Relaxed structures from a DFT study of these cases:
- bulk tetragonal (P4mm) KNbO3; stress-free
- bulk rock-salt TiN; stress-free
- a shorted capacitor of tetragonal (P4mm) KNbO3 (001) between TiN(001) electrodes; 17 cation planes thick, ending in KO, rock-salt TiN strained to fit the film, abrupt single-domain model

They can include metastable forms, forms that only their symmetry keeps from distorting, and reference structures, such as a clean host or a free molecule. Many lattices were held, and may come from another functional. Learned potentials proposed many of the starting structures, and made any amorphous part.

A periodic stack of film and electrode (9 K, 10 N, 8 Nb, 25 O and 10 Ti atoms), relaxed in r2SCAN+rVV10 with its third lattice vector free:
62
Lattice="3.9696 0 0 0 3.9696 0 0 0 46.3491" pbc="T T T"
K 0 0 0.024
O 1.985 0 1.78
O 0 1.985 1.78
Nb 1.985 1.985 1.972
O 1.985 1.985 3.814
K 0 0 3.944
O 1.985 0 5.871
O 0 1.985 5.871
Nb 1.985 1.985 6.041
O 1.985 1.985 7.901
K 0 0 8.002
O 1.985 0 9.945
O 0 1.985 9.945
Nb 1.985 1.985 10.08
K 0 0 12.04
O 1.985 1.985 11.965
O 1.985 0 14.002
O 0 1.985 14.002
Nb 1.985 1.985 14.082
O 1.985 1.985 16.018
K 0 0 16.053
O 1.985 0 18.044
O 0 1.985 18.044
Nb 1.985 1.985 18.043
K 0 0 20.041
O 1.985 1.985 20.068
Nb 1.985 1.985 22.001
O 1.985 0 22.085
O 0 1.985 22.085
K 0 0 24.045
O 1.985 1.985 24.124
Nb 1.985 1.985 26.001
O 1.985 0 26.15
O 0 1.985 26.15
K 0 0 28.078
O 1.985 1.985 28.204
Nb 1.985 1.985 30.049
O 1.985 0 30.237
O 0 1.985 30.237
K 0 0 31.987
O 1.985 1.985 32.371
Ti 1.985 1.985 34.132
N 1.985 0 34.732
N 0 1.985 34.732
Ti 0 0 35.012
Ti 1.985 0 36.933
Ti 0 1.985 36.933
N 0 0 37.032
N 1.985 1.985 37.06
Ti 0 0 39.17
N 1.985 0 39.176
N 0 1.985 39.176
Ti 1.985 1.985 39.176
N 0 0 41.315
N 1.985 1.985 41.29
Ti 1.985 0 41.424
Ti 0 1.985 41.424
Ti 0 0 43.341
N 1.985 0 43.623
N 0 1.985 43.623
Ti 1.985 1.985 44.228
O 1.985 1.985 45.988
